Relaxed structures from a DFT study of P substituting for Al at the Σ9 (221)[1-10] symmetric tilt grain boundary in CsCl-type NiAl

They can include metastable forms and reference structures, such as a clean host or a free molecule. Learned potentials proposed many of the starting structures, and made any amorphous part.

A periodic cell (Al83Ni84P), relaxed in r2SCAN with the first 21 atoms held:
168
Lattice="6.075 6.075 0 -6.075 6.075 0 0 0 27.7289" pbc="T T T"
Al -4.05 4.291 0.31
Al 0 4.291 0.31
Al 4.05 4.291 0.31
Ni 0 2.107 1.282
Ni -4.05 6.519 1.345
Ni 0 6.519 1.345
Ni 4.05 6.519 1.345
Ni -2.025 8.182 1.282
Ni 2.025 8.182 1.282
Ni -2.025 4.365 26.165
Ni 2.025 4.366 26.165
Ni 0 10.44 26.165
Ni -4.05 5.968 26.339
Ni 0 5.968 26.339
Ni 4.05 5.968 26.339
Al -2.025 2.268 27.45
Al 2.025 2.268 27.45
Al 0 8.343 27.45
Al 0 0.327 27.491
Al -2.025 6.402 27.491
Al 2.025 6.402 27.491
Al -2.025 5.585 2.28
Al 2.025 5.585 2.28
Al 0 11.661 2.28
Al -2.026 2.739 2.739
Al 2.025 2.739 2.74
Ni -4.052 4.206 2.735
Ni -0.002 4.205 2.735
Ni 4.049 4.205 2.735
Al 0 8.813 2.739
Ni -0.002 1.593 3.656
Ni -2.025 7.667 3.656
Ni 2.024 7.666 3.656
Al -4.051 6.266 3.998
Al 0 6.264 4.001
Al 4.049 6.264 4.001
Ni -2.027 4.814 4.527
Ni 2.023 4.813 4.529
Ni -0.002 10.89 4.528
Al -0.001 3.526 5.033
Al -2.026 9.601 5.033
Al 2.024 9.601 5.031
Ni -2.027 2.171 5.429
Ni 2.024 2.17 5.43
Ni -0.001 8.246 5.429
Al -0.002 0.81 5.947
Al -2.025 6.885 5.947
Al 2.024 6.883 5.947
Ni 0 5.549 6.405
Ni 4.048 5.549 6.405
Ni -4.051 5.551 6.398
Al -2.027 4.194 6.902
Al 2.023 4.191 6.906
Al -0.002 10.269 6.902
Ni -0.005 2.839 7.391
Ni -2.025 8.913 7.39
Ni 2.022 8.915 7.386
Al -4.053 7.582 7.827
Al -0.001 7.581 7.83
Al 4.046 7.581 7.83
Ni -0.005 0.15 8.352
Ni -2.024 6.225 8.351
Ni 2.023 6.219 8.352
Al -4.053 4.875 8.768
Al -0.002 4.869 8.779
Al 4.047 4.869 8.779
Ni -2.028 3.562 9.287
Ni 2.022 3.558 9.296
Ni -0.001 9.637 9.287
Al -0.004 2.141 9.771
Al -2.028 8.216 9.771
Al 2.022 8.214 9.763
Ni -4.053 6.858 10.133
Ni -0.003 6.853 10.141
Ni 4.046 6.852 10.141
Al -2.03 5.608 10.881
Al 2.021 5.603 10.875
Al -0.001 11.683 10.881
Ni -4.052 4.142 11.062
Ni -0.005 4.139 11.086
Ni 4.05 4.138 11.086
Al -2.031 2.819 11.609
Al 2.021 2.815 11.624
Al -0.002 8.893 11.609
Ni -0.011 1.758 12.31
Ni -2.024 7.833 12.31
Ni 2.021 7.819 12.292
Ni -4.054 6.23 12.454
Ni -0.005 6.208 12.459
Ni 4.047 6.207 12.459
Al 2.02 9.947 13.504
Al -0.01 3.853 13.582
Al -2.033 5.809 13.63
Al 2.021 5.79 13.62
Al -2.024 9.927 13.582
Al 0 11.884 13.63
Al -0.027 7.896 14.139
Al 4.067 7.896 14.139
Al -4.055 7.916 14.166
Ni -2.084 4.005 15.132
Ni 0.049 10.079 15.132
Ni 2.021 4.022 15.159
Ni -4.054 5.686 15.204
Ni -0.026 5.684 15.193
Ni 4.068 5.683 15.193
Al -0.021 0.566 16.153
Al 2.022 6.499 16.166
Al -2.012 6.64 16.153
P 2.022 9.653 16.347
Al -0.046 3.389 16.613
Ni -4.053 8.004 16.608
Ni 0.18 8.029 16.603
Ni 3.865 8.029 16.603
Al -1.985 9.464 16.613
Ni -2.207 4.44 17.509
Ni 0.179 10.515 17.509
Ni 2.023 4.478 17.552
Al -0.037 5.902 17.857
Al 4.08 5.902 17.857
Al -4.053 5.981 17.929
Ni -0.019 1.328 18.391
Ni -2.012 7.402 18.392
Ni 2.021 7.224 18.463
Al -2.058 2.545 18.939
Al 2.022 2.567 18.939
Al 0.027 8.62 18.938
Ni -0.032 3.92 19.284
Ni -1.997 9.996 19.284
Ni 2.023 10.02 19.386
Al 2.022 5.234 19.847
Al -2.036 5.295 19.808
Al 0.006 11.37 19.808
Ni -4.052 6.637 20.339
Ni -0.004 6.587 20.273
Ni 4.049 6.587 20.273
Al -0.016 1.901 20.785
Al -2.015 7.976 20.785
Al 2.022 7.96 20.794
Ni 2.022 3.225 21.307
Ni -2.039 3.262 21.269
Ni 0.008 9.336 21.268
Al -4.053 4.593 21.733
Al -0.007 4.576 21.708
Al 4.051 4.576 21.708
Ni -2.023 5.948 22.232
Ni 2.021 5.929 22.233
Ni -0.009 12.022 22.232
Al -4.053 7.291 22.687
Al 0.001 7.295 22.653
Al 4.043 7.295 22.653
Ni -0.007 2.534 23.177
Ni -2.023 8.609 23.177
Ni 2.022 8.608 23.18
Al -2.027 3.952 23.649
Al -0.002 10.027 23.649
Al 2.023 3.951 23.658
Ni -4.053 5.302 24.04
Ni -0.005 5.31 24.023
Ni 4.049 5.31 24.023
Al 2.023 6.568 24.748
Al -0.004 0.495 24.75
Al -2.025 6.57 24.75
Ni -4.053 8.039 24.976
Ni -0.004 8.037 24.962
Ni 4.049 8.037 24.962
Al -0.002 3.274 25.514
Al -2.024 9.349 25.513
Al 2.024 9.34 25.518

A periodic cell (Al83Ni84P), relaxed in r2SCAN with the first 21 atoms held:
168
Lattice="6.075 6.075 0 -6.075 6.075 0 0 0 27.7289" pbc="T T T"
Al -4.05 4.291 0.31
Al 0 4.291 0.31
Al 4.05 4.291 0.31
Ni 0 2.107 1.282
Ni -4.05 6.519 1.345
Ni 0 6.519 1.345
Ni 4.05 6.519 1.345
Ni -2.025 8.182 1.282
Ni 2.025 8.182 1.282
Ni -2.025 4.365 26.165
Ni 2.025 4.366 26.165
Ni 0 10.44 26.165
Ni -4.05 5.968 26.339
Ni 0 5.968 26.339
Ni 4.05 5.968 26.339
Al -2.025 2.268 27.45
Al 2.025 2.268 27.45
Al 0 8.343 27.45
Al 0 0.327 27.491
Al -2.025 6.402 27.491
Al 2.025 6.402 27.491
Al -2.027 5.583 2.28
Al 2.027 5.582 2.28
Al 0 11.645 2.279
Al -2.025 2.732 2.741
Al 2.025 2.733 2.742
Ni -4.049 4.197 2.741
Ni -0.002 4.204 2.725
Ni 4.046 4.197 2.74
Al -0.001 8.805 2.745
Ni 0 1.574 3.645
Ni -2.03 7.662 3.662
Ni 2.029 7.662 3.662
Al -4.051 6.254 4.002
Al 0 6.257 3.995
Al 4.05 6.254 4.002
Ni -2.029 4.799 4.525
Ni 2.027 4.8 4.525
Ni -0.001 10.871 4.531
Al -0.001 3.51 5.006
Al -2.024 9.587 5.047
Al 2.023 9.587 5.047
Ni -2.024 2.157 5.438
Ni 2.022 2.156 5.439
Ni -0.001 8.222 5.44
Al -0.001 0.793 5.939
Al -2.029 6.863 5.953
Al 2.028 6.863 5.953
Ni -4.058 5.546 6.408
Ni 0 5.514 6.374
Ni 4.057 5.545 6.408
Al -2.035 4.178 6.904
Al 2.032 4.178 6.904
Al -0.002 10.238 6.908
Ni -0.002 2.837 7.338
Ni -2.032 8.866 7.415
Ni 2.026 8.867 7.415
Al -0.002 7.537 7.828
Al -4.063 7.57 7.859
Al 4.058 7.571 7.857
Ni -0.003 0.138 8.314
Ni -2.045 6.207 8.372
Ni 2.043 6.207 8.372
Al -4.062 4.833 8.743
Al 4.057 4.833 8.743
Al -0.002 4.852 8.754
Ni -2.043 3.585 9.308
Ni 2.04 3.585 9.308
Ni -0.002 9.541 9.269
Al -0.003 2.203 9.718
Al -2.066 8.184 9.805
Al 2.06 8.184 9.805
Ni -0.003 6.801 10.121
Ni -4.25 6.747 10.179
Ni 4.24 6.749 10.178
Al -2.069 5.612 10.889
Al 2.062 5.611 10.889
Ni -0.003 4.155 11.09
Ni -1.846 10.257 11.078
Ni 1.842 10.257 11.078
P -0.004 11.771 11.137
Al -2.047 2.847 11.626
Al 2.038 2.845 11.625
Al -0.004 8.758 11.62
Ni -0.005 1.733 12.252
Ni -2.052 7.836 12.353
Ni 2.044 7.836 12.352
Ni -4.058 6.202 12.503
Ni -0.004 6.23 12.463
Ni 4.048 6.201 12.502
Al -0.004 3.834 13.581
Al -2.018 5.78 13.633
Al 2.01 5.78 13.634
Al -2.027 9.911 13.616
Al 2.018 9.911 13.616
Al -0.005 11.896 13.701
Al -4.034 7.909 14.176
Al -0.005 7.892 14.193
Al 4.026 7.908 14.176
Ni -2.028 4.007 15.159
Ni 2.02 4.007 15.159
Ni -4.058 5.678 15.211
Ni -0.004 5.659 15.212
Ni 4.05 5.678 15.211
Ni -0.004 10.078 15.166
Al -0.003 0.532 16.182
Al -2.026 6.596 16.154
Al 2.019 6.597 16.154
Al -0.003 3.372 16.619
Ni -4.049 7.98 16.61
Ni -0.002 7.976 16.617
Ni 4.045 7.981 16.61
Al -2.027 9.447 16.625
Al 2.022 9.447 16.625
Ni -2.025 4.513 17.536
Ni 2.022 4.514 17.535
Ni -0.002 10.592 17.54
Al -4.05 5.92 17.881
Al -0.003 5.916 17.879
Al 4.044 5.92 17.881
Ni -0.003 1.297 18.417
Ni -2.026 7.365 18.406
Ni 2.021 7.365 18.406
Al -2.03 2.581 18.913
Al 2.025 2.581 18.912
Al -0.003 8.656 18.914
Ni -0.002 3.936 19.314
Ni -2.026 10.013 19.312
Ni 2.022 10.013 19.312
Al -2.027 5.295 19.828
Al 2.023 5.296 19.828
Al -0.002 11.373 19.83
Ni -4.051 6.633 20.284
Ni -0.002 6.631 20.284
Ni 4.047 6.633 20.284
Al -0.002 1.913 20.789
Al -2.027 7.987 20.785
Al 2.022 7.987 20.785
Ni -2.029 3.265 21.272
Ni 2.023 3.265 21.271
Ni -0.003 9.339 21.271
Al -4.053 4.6 21.712
Al -0.003 4.599 21.712
Al 4.048 4.6 21.711
Ni -2.028 5.955 22.234
Ni 2.021 5.955 22.233
Ni -0.004 12.03 22.236
Al -4.052 7.306 22.66
Al -0.003 7.305 22.66
Al 4.047 7.306 22.66
Ni -0.003 2.545 23.175
Ni -2.027 8.62 23.174
Ni 2.022 8.62 23.173
Al -2.027 3.96 23.648
Al 2.023 3.96 23.648
Al -0.002 10.035 23.649
Ni -4.052 5.316 24.027
Ni -0.002 5.316 24.026
Ni 4.047 5.316 24.027
Al -0.002 0.501 24.75
Al -2.027 6.576 24.749
Al 2.023 6.576 24.749
Ni -4.052 8.042 24.964
Ni -0.003 8.042 24.964
Ni 4.047 8.042 24.965
Al -0.001 3.277 25.512
Al -2.026 9.352 25.512
Al 2.024 9.352 25.512

A slab (Al83Ni84P), relaxed in r2SCAN with the first 21 atoms held:
168
Lattice="6.075 6.075 0 -6.075 6.075 0 0 0 39.63" pbc="T T F"
Ni -2.024 4.349 16.581
Ni 2.026 4.349 16.581
Ni 0.001 10.424 16.581
Ni -4.049 5.957 16.733
Ni 0.001 5.957 16.733
Ni 4.051 5.957 16.733
Al -2.024 2.251 17.849
Al 2.026 2.251 17.849
Al 0.001 8.326 17.849
Al 0.001 0.313 17.891
Al -2.024 6.388 17.891
Al 2.026 6.388 17.891
Al -4.049 4.27 18.435
Al 0.001 4.27 18.435
Al 4.051 4.27 18.435
Ni 0.001 2.087 19.417
Ni -2.024 8.162 19.417
Ni 2.026 8.162 19.417
Ni -4.049 6.499 19.472
Ni 0.001 6.499 19.472
Ni 4.051 6.499 19.472
Al 0.002 0.61 6.496
Al -2.023 6.685 6.496
Al 2.027 6.685 6.496
Ni -4.047 8.02 7.014
Ni 0.003 8.02 7.013
Ni 4.053 8.02 7.014
Al 0.002 3.304 7.236
Al -2.023 9.379 7.236
Al 2.027 9.379 7.236
Ni -2.023 4.577 7.86
Ni 2.027 4.577 7.86
Ni 0.002 10.652 7.86
Al -4.049 5.936 8.208
Al 0.001 5.936 8.208
Al 4.051 5.936 8.208
Ni 0.002 1.225 8.837
Ni -2.023 7.299 8.837
Ni 2.026 7.3 8.837
Al -2.024 2.574 9.283
Al 2.026 2.574 9.283
Al 0.001 8.649 9.283
Ni 0.001 3.94 9.694
Ni -2.024 10.015 9.694
Ni 2.026 10.015 9.694
Al -2.024 5.277 10.21
Al 2.026 5.277 10.21
Al 0 11.352 10.21
Ni -4.049 6.618 10.672
Ni 0.001 6.618 10.672
Ni 4.051 6.618 10.672
Al 0.001 1.906 11.177
Al -2.024 7.982 11.177
Al 2.025 7.981 11.177
Ni -2.025 3.257 11.645
Ni 2.025 3.257 11.645
Ni 0 9.332 11.645
Al -4.05 4.59 12.102
Al 0 4.59 12.102
Al 4.05 4.591 12.102
Ni -2.026 5.953 12.623
Ni 2.024 5.953 12.623
Ni -0.001 12.028 12.624
Al -4.05 7.306 13.047
Al 0 7.306 13.047
Al 4.05 7.306 13.047
Ni 0 2.539 13.568
Ni -2.025 8.614 13.568
Ni 2.025 8.614 13.568
Al -2.025 3.953 14.038
Al 2.025 3.953 14.038
Al 0 10.027 14.038
Ni -4.051 5.316 14.409
Ni -0.001 5.316 14.409
Ni 4.049 5.316 14.409
Al 0 0.491 15.147
Al -2.025 6.566 15.147
Al 2.025 6.566 15.147
Ni -4.051 8.033 15.359
Ni -0.001 8.033 15.359
Ni 4.049 8.033 15.359
Al 0.001 3.279 15.897
Al -2.024 9.354 15.898
Al 2.026 9.354 15.898
Al -2.024 5.57 20.412
Al 2.025 5.571 20.413
Al 0.001 11.648 20.412
Al -2.024 2.72 20.874
Al 2.025 2.72 20.874
Ni -4.05 4.189 20.867
Ni 0 4.188 20.867
Ni 4.049 4.189 20.866
Al 0 8.796 20.872
Ni 0 1.578 21.801
Ni -2.025 7.65 21.796
Ni 2.024 7.651 21.797
Al -4.049 6.248 22.136
Al 0 6.249 22.136
Al 4.05 6.249 22.135
Ni -2.023 4.799 22.663
Ni 2.023 4.8 22.664
Ni 0 10.874 22.659
Al 0 3.51 23.172
Al -2.026 9.588 23.166
Al 2.025 9.588 23.167
Ni -2.027 2.151 23.579
Ni 2.026 2.152 23.579
Ni -0.001 8.23 23.572
Al 0 0.79 24.093
Al -2.024 6.865 24.091
Al 2.023 6.865 24.092
Ni -4.05 5.535 24.539
Ni -0.001 5.532 24.541
Ni 4.049 5.536 24.536
Al -2.025 4.179 25.043
Al 2.023 4.18 25.043
Al -0.001 10.258 25.039
Ni -0.002 2.816 25.531
Ni -2.033 8.898 25.516
Ni 2.029 8.899 25.518
Al -4.051 7.56 25.983
Al -0.002 7.561 25.976
Al 4.047 7.56 25.983
Ni -0.001 0.137 26.51
Ni -2.022 6.202 26.505
Ni 2.019 6.202 26.506
Al -4.05 4.855 26.917
Al -0.002 4.855 26.916
Al 4.045 4.854 26.916
Ni -2.019 3.553 27.423
Ni 2.015 3.554 27.423
Ni -0.002 9.632 27.409
Al -0.003 2.117 27.934
Al -2.027 8.211 27.885
Al 2.022 8.21 27.886
Ni -4.033 6.819 28.302
Ni -0.003 6.812 28.304
Ni 4.028 6.817 28.3
Al -2.032 5.596 29.138
Al 2.026 5.596 29.138
Al -0.002 11.668 29.054
Ni -4.052 4.146 29.238
Ni 4.049 4.147 29.238
Ni -0.002 4.155 29.226
Al -1.984 2.799 29.718
Al 1.98 2.801 29.718
Al -0.003 8.84 29.69
Ni -2.099 7.808 30.348
Ni 2.093 7.811 30.351
Ni -0.001 1.817 30.604
Ni 4.151 6.228 30.649
Ni -4.155 6.227 30.65
Ni -0.001 6.295 30.655
Ni -0.001 10.56 31.433
Al -3.785 3.842 31.65
Al 3.784 3.84 31.649
Al -0.001 3.996 31.689
Al -2.066 6.203 32.058
Al 2.065 6.201 32.056
Al -0.002 8.146 32.216
P 0 0.395 32.324
Al -1.956 1.966 32.354
Al 1.953 1.966 32.355
Ni -4.172 5.709 33.057
Ni 4.171 5.708 33.055
Ni -1.96 4.187 33.16
Ni 1.959 4.187 33.16
Ni 0 5.846 33.152

A slab (Al83Ni84P), relaxed in r2SCAN with the first 21 atoms held:
168
Lattice="6.075 6.075 0 -6.075 6.075 0 0 0 39.63" pbc="T T F"
Ni -2.024 4.349 16.581
Ni 2.026 4.349 16.581
Ni 0.001 10.424 16.581
Ni -4.049 5.957 16.733
Ni 0.001 5.957 16.733
Ni 4.051 5.957 16.733
Al -2.024 2.251 17.849
Al 2.026 2.251 17.849
Al 0.001 8.326 17.849
Al 0.001 0.313 17.891
Al -2.024 6.388 17.891
Al 2.026 6.388 17.891
Al -4.049 4.27 18.435
Al 0.001 4.27 18.435
Al 4.051 4.27 18.435
Ni 0.001 2.087 19.417
Ni -2.024 8.162 19.417
Ni 2.026 8.162 19.417
Ni -4.049 6.499 19.472
Ni 0.001 6.499 19.472
Ni 4.051 6.499 19.472
Al 0.028 0.608 6.504
Al -2.044 6.683 6.504
P 2.029 6.725 6.636
Ni -4.045 8.022 7.01
Ni 0.076 7.961 7.014
Ni 3.985 7.961 7.014
Al -0.028 3.266 7.246
Al -1.988 9.341 7.246
Al 2.03 9.389 7.288
Ni 2.03 4.607 7.81
Ni -2.015 4.586 7.853
Ni -0.001 10.661 7.852
Al -4.046 5.947 8.229
Al 0.009 5.92 8.217
Al 4.048 5.92 8.217
Ni -0.012 1.218 8.839
Ni -2.005 7.294 8.839
Ni 2.029 7.295 8.83
Al -2.024 2.584 9.283
Al 2.027 2.587 9.263
Al 0.005 8.659 9.282
Ni 0.008 3.941 9.692
Ni -2.026 10.016 9.691
Ni 2.029 10.038 9.712
Al -2.018 5.276 10.216
Al 2.028 5.275 10.213
Al -0.001 11.35 10.216
Ni -4.047 6.621 10.675
Ni 0.004 6.622 10.67
Ni 4.053 6.622 10.67
Al 0.001 1.91 11.174
Al -2.021 7.986 11.174
Al 2.028 7.987 11.172
Ni 2.027 3.251 11.63
Ni -2.022 3.261 11.659
Ni 0.001 9.336 11.658
Al -4.048 4.595 12.107
Al 0.007 4.592 12.102
Al 4.047 4.592 12.102
Ni -2.018 5.956 12.623
Ni 2.026 5.961 12.629
Ni -0.005 12.031 12.623
Al -4.049 7.309 13.047
Al 0.003 7.308 13.046
Al 4.05 7.308 13.046
Ni 0 2.542 13.566
Ni -2.023 8.617 13.567
Ni 2.026 8.617 13.57
Al -2.022 3.958 14.043
Al 2.026 3.954 14.032
Al 0 10.032 14.042
Ni -4.05 5.32 14.405
Ni 0.002 5.32 14.41
Ni 4.049 5.319 14.41
Al 0.001 0.493 15.148
Al -2.025 6.568 15.148
Al 2.026 6.567 15.151
Ni -4.05 8.036 15.358
Ni 0 8.034 15.357
Ni 4.05 8.034 15.357
Al 0.002 3.281 15.897
Al -2.025 9.355 15.898
Al 2.026 9.356 15.899
Al -2.024 5.569 20.411
Al 2.026 5.568 20.411
Al 0.001 11.643 20.411
Al -2.024 2.719 20.875
Al 2.025 2.718 20.874
Ni -4.05 4.187 20.866
Ni 0 4.187 20.867
Ni 4.049 4.187 20.867
Al 0 8.793 20.875
Ni 0 1.573 21.795
Ni -2.025 7.648 21.795
Ni 2.025 7.648 21.796
Al -4.049 6.245 22.136
Al 0.001 6.245 22.135
Al 4.051 6.245 22.135
Ni -2.025 4.795 22.661
Ni 2.025 4.795 22.661
Ni 0 10.87 22.661
Al 0.001 3.507 23.167
Al -2.024 9.582 23.167
Al 2.026 9.582 23.167
Ni -2.025 2.149 23.573
Ni 2.025 2.149 23.573
Ni 0 8.224 23.573
Al 0 0.787 24.09
Al -2.025 6.862 24.09
Al 2.025 6.862 24.09
Ni -4.05 5.527 24.538
Ni 0 5.527 24.537
Ni 4.05 5.527 24.538
Al -2.025 4.174 25.044
Al 2.025 4.174 25.044
Al 0 10.249 25.044
Ni 0 2.82 25.522
Ni -2.025 8.895 25.522
Ni 2.025 8.895 25.522
Al -4.05 7.555 25.977
Al 0 7.555 25.976
Al 4.05 7.555 25.976
Ni 0.001 0.122 26.499
Ni -2.024 6.197 26.498
Ni 2.026 6.197 26.499
Al -4.05 4.852 26.919
Al 0 4.852 26.918
Al 4.05 4.852 26.919
Ni -2.025 3.545 27.431
Ni 2.025 3.545 27.431
Ni 0 9.619 27.431
Al 0 2.118 27.889
Al -2.025 8.193 27.889
Al 2.025 8.193 27.889
Ni -4.05 6.824 28.304
Ni 0 6.824 28.304
Ni 4.05 6.825 28.304
Al -2.025 5.574 29.067
Al 2.025 5.574 29.067
Al 0 11.649 29.068
Ni -4.048 4.112 29.227
Ni 0.002 4.113 29.227
Ni 4.052 4.112 29.227
Al -2.024 2.793 29.746
Al 2.026 2.793 29.746
Al 0.001 8.868 29.746
Ni 0.001 1.705 30.372
Ni -2.024 7.78 30.371
Ni 2.026 7.78 30.372
Ni -4.048 6.181 30.623
Ni 0.002 6.181 30.622
Ni 4.052 6.181 30.623
Al 0.002 3.768 31.683
Al -2.024 9.843 31.683
Al 2.026 9.843 31.683
Al -2.023 5.972 31.943
Al 2.027 5.973 31.944
Al 0.002 12.048 31.944
Al -4.049 7.877 32.301
Al 0.001 7.877 32.301
Al 4.051 7.877 32.301
Ni -2.024 3.996 33.119
Ni 2.026 3.996 33.119
Ni -4.047 5.57 33.133
Ni 0.002 5.57 33.133
Ni 4.052 5.57 33.133
Ni 0.001 10.071 33.119

A slab (Al83Ni84P), relaxed in r2SCAN with the first 21 atoms held:
168
Lattice="6.075 6.075 0 -6.075 6.075 0 0 0 39.63" pbc="T T F"
Ni -2.024 4.349 16.581
Ni 2.026 4.349 16.581
Ni 0.001 10.424 16.581
Ni -4.049 5.957 16.733
Ni 0.001 5.957 16.733
Ni 4.051 5.957 16.733
Al -2.024 2.251 17.849
Al 2.026 2.251 17.849
Al 0.001 8.326 17.849
Al 0.001 0.313 17.891
Al -2.024 6.388 17.891
Al 2.026 6.388 17.891
Al -4.049 4.27 18.435
Al 0.001 4.27 18.435
Al 4.051 4.27 18.435
Ni 0.001 2.087 19.417
Ni -2.024 8.162 19.417
Ni 2.026 8.162 19.417
Ni -4.049 6.499 19.472
Ni 0.001 6.499 19.472
Ni 4.051 6.499 19.472
Al 0.002 0.61 6.497
Al -2.023 6.685 6.497
Al 2.027 6.685 6.497
Ni -4.048 8.02 7.014
Ni 0.002 8.02 7.014
Ni 4.052 8.02 7.014
Al 0.001 3.304 7.236
Al -2.024 9.379 7.236
Al 2.026 9.379 7.236
Ni -2.023 4.577 7.86
Ni 2.026 4.577 7.86
Ni 0.001 10.652 7.86
Al -4.049 5.935 8.208
Al 0.001 5.936 8.209
Al 4.051 5.936 8.209
Ni 0.001 1.225 8.837
Ni -2.024 7.299 8.837
Ni 2.026 7.299 8.837
Al -2.025 2.574 9.284
Al 2.025 2.574 9.283
Al 0 8.649 9.283
Ni 0.001 3.94 9.694
Ni -2.024 10.015 9.694
Ni 2.025 10.015 9.694
Al -2.025 5.277 10.211
Al 2.025 5.277 10.21
Al 0 11.351 10.21
Ni -4.05 6.618 10.672
Ni 0.001 6.618 10.672
Ni 4.051 6.618 10.672
Al 0 1.906 11.177
Al -2.025 7.981 11.177
Al 2.025 7.981 11.177
Ni -2.025 3.257 11.645
Ni 2.025 3.257 11.645
Ni 0 9.332 11.645
Al -4.05 4.59 12.102
Al 0 4.59 12.102
Al 4.05 4.59 12.102
Ni -2.026 5.953 12.624
Ni 2.024 5.953 12.624
Ni -0.001 12.028 12.623
Al -4.05 7.306 13.047
Al 0 7.306 13.047
Al 4.05 7.306 13.047
Ni -0.001 2.539 13.568
Ni -2.026 8.614 13.568
Ni 2.024 8.614 13.568
Al -2.025 3.952 14.038
Al 2.025 3.952 14.038
Al 0 10.027 14.038
Ni -4.051 5.316 14.409
Ni -0.001 5.315 14.409
Ni 4.048 5.315 14.409
Al -0.001 0.491 15.147
Al -2.025 6.566 15.147
Al 2.025 6.566 15.147
Ni -4.051 8.033 15.359
Ni -0.001 8.033 15.359
Ni 4.049 8.033 15.359
Al 0 3.278 15.898
Al -2.024 9.354 15.898
Al 2.026 9.354 15.898
Al -2.026 5.569 20.413
Al 2.025 5.574 20.411
Al 0.001 11.646 20.414
Al -2.026 2.719 20.875
Al 2.023 2.721 20.872
Ni -4.052 4.187 20.871
Ni -0.003 4.189 20.868
Ni 4.047 4.191 20.864
Al -0.002 8.797 20.874
Ni -0.001 1.577 21.798
Ni -2.03 7.651 21.794
Ni 2.021 7.654 21.799
Al -4.053 6.246 22.14
Al -0.003 6.25 22.134
Al 4.049 6.249 22.136
Ni -2.029 4.798 22.667
Ni 2.019 4.801 22.658
Ni 0 10.875 22.667
Al -0.005 3.511 23.17
Al -2.027 9.589 23.16
Al 2.022 9.585 23.177
Ni -2.028 2.15 23.577
Ni 2.019 2.157 23.568
Ni -0.006 8.229 23.574
Al -0.002 0.792 24.094
Al -2.033 6.866 24.084
Al 2.022 6.866 24.091
Ni -0.009 5.535 24.535
Ni 4.052 5.529 24.537
Ni -4.054 5.529 24.552
Al -2.032 4.174 25.049
Al 2.017 4.184 25.037
Al -0.001 10.25 25.057
Ni -0.006 2.83 25.53
Ni -2.033 8.903 25.501
Ni 2.02 8.892 25.541
Al -4.06 7.566 25.974
Al -0.009 7.562 25.973
Al 4.048 7.556 25.981
Ni 0.009 0.125 26.509
Ni -2.04 6.203 26.485
Ni 2.011 6.203 26.498
Al -4.054 4.852 26.937
Al -0.018 4.868 26.923
Al 4.049 4.853 26.909
Ni -2.028 3.542 27.44
Ni 2.004 3.571 27.417
Ni 0.004 9.604 27.465
Al -0.011 2.129 27.902
Al -2.042 8.213 27.85
Al 2.019 8.182 27.913
Ni -4.06 6.846 28.304
Ni 4.048 6.811 28.298
Ni -0.032 6.858 28.296
Al -2.04 5.557 29.059
Al 2.012 5.59 29.06
Al 0.008 11.648 29.054
Ni -4.059 4.079 29.24
Ni -0.018 4.149 29.245
Ni 4.047 4.111 29.215
Al 1.99 2.836 29.725
Al -2.01 2.762 29.754
Al -0.026 8.878 29.868
Ni -2.122 7.751 30.228
Ni 0.03 1.696 30.424
Ni 2.038 7.769 30.418
Ni -4.037 6.15 30.616
Ni 4.087 6.192 30.607
Ni -0.019 6.288 30.626
Al -2.099 9.786 31.631
Al 0.022 3.833 31.682
Al 2.18 9.853 31.663
Al 2.129 5.924 31.936
Al 0.036 11.907 31.914
Al -1.997 6.069 31.972
P 0.406 7.719 32.269
Al -4.119 7.861 32.272
Al 4.169 7.852 32.334
Ni 0.02 9.743 32.835
Ni -1.934 4.026 33.099
Ni 2.036 3.963 33.12
Ni 4.127 5.483 33.109
Ni -4.004 5.562 33.117
Ni 0.081 5.696 33.103
